Crystal record: Fr2MgSeS (Ima2)

Fr2MgSeS was built from Fr2MgS2 (Ibam; itself a constructed crystal) by replacing 50% of the S by Se in an ordered pattern.

Method
HSE06: hybrid DFT (VASP), gave the structure
r2SCAN: meta-GGA DFT (VASP), relaxed for itself
PET-MAD-S 1.6: machine-learned potential, relaxed for itself

Computing times, on virtual CPUs of a shared Intel Xeon server
Method | k-points | One run
HSE06 (VASP) | 3×3×3 | 7.2 min on 16 CPUs
r2SCAN (VASP) | 5×5×5 | 5.4 min on 6 CPUs
SCAN (VASP) | 5×5×5 | 12 min on 2 CPUs
MS-PBEl (VASP) | 5×5×5 | 3.8 min on 8 CPUs
LC-ωPBE (VASP) | 3×3×3 | 5.6 min on 16 CPUs
PET-MAD-S 1.6 | n/a | under 1 s on 1 CPU
One run is the wall time to compute the 10-atom cell from scratch, at fixed geometry with those k-points, plus any analysis of its bands, orbitals and charges, which differs between methods. Semilocal runs correct the energies, forces and stresses of HSE06 (VASP) for a coarse k-mesh, and a single run's time leaves them out.

The formation energy's elemental references include the S8 molecule. The HSE06 k-mesh is coarse, which can put its gap about 0.05 eV off.

Structure
The crystal is orthorhombic (Ima2). Its primitive cell in JSON:
{"lattice_angstrom": [[-3.8412, 7.2224, 3.3601], [3.8412, -7.2224, 3.3601], [3.8412, 7.2224, -3.3601]], "species": ["Mg", "Mg", "S", "S", "Se", "Se", "Fr", "Fr", "Fr", "Fr"], "fractional": [[0.7553, 0.75, 0.0053], [0.2553, 0.25, 0.0053], [0.5941, 0.6678, 0.2619], [0.0941, 0.8322, 0.9262], [0.4052, 0.3192, 0.7244], [0.9052, 0.1808, 0.0861], [0.8481, 0.6665, 0.5145], [0.1474, 0.3419, 0.4893], [0.6474, 0.1581, 0.8055], [0.3481, 0.8335, 0.1816]]}

Properties
Method | Band gap (eV) | Formation energy (eV/atom) | Volume per atom (Å³) | Bulk modulus (GPa)
HSE06 | 2.90 | −1.319 | 37.29 | n/a
r2SCAN | 2.53 | −1.445 | 37.19 | n/a
PET-MAD-S 1.6 | n/a | −1.407 | 36.51 | 22

In HSE06 the gap is indirect; the conduction edge is mainly Fr s, Se s and S s. LC-ωPBE typically makes a semiconductor's gap 4.5 eV too wide. The hybrid LC-ωPBE in the program VASP disagrees on the band gap, giving 7.57 eV.

Stability
At 0 K, PET-MAD-S 1.6 finds no imaginary vibration in a supercell of 80 atoms.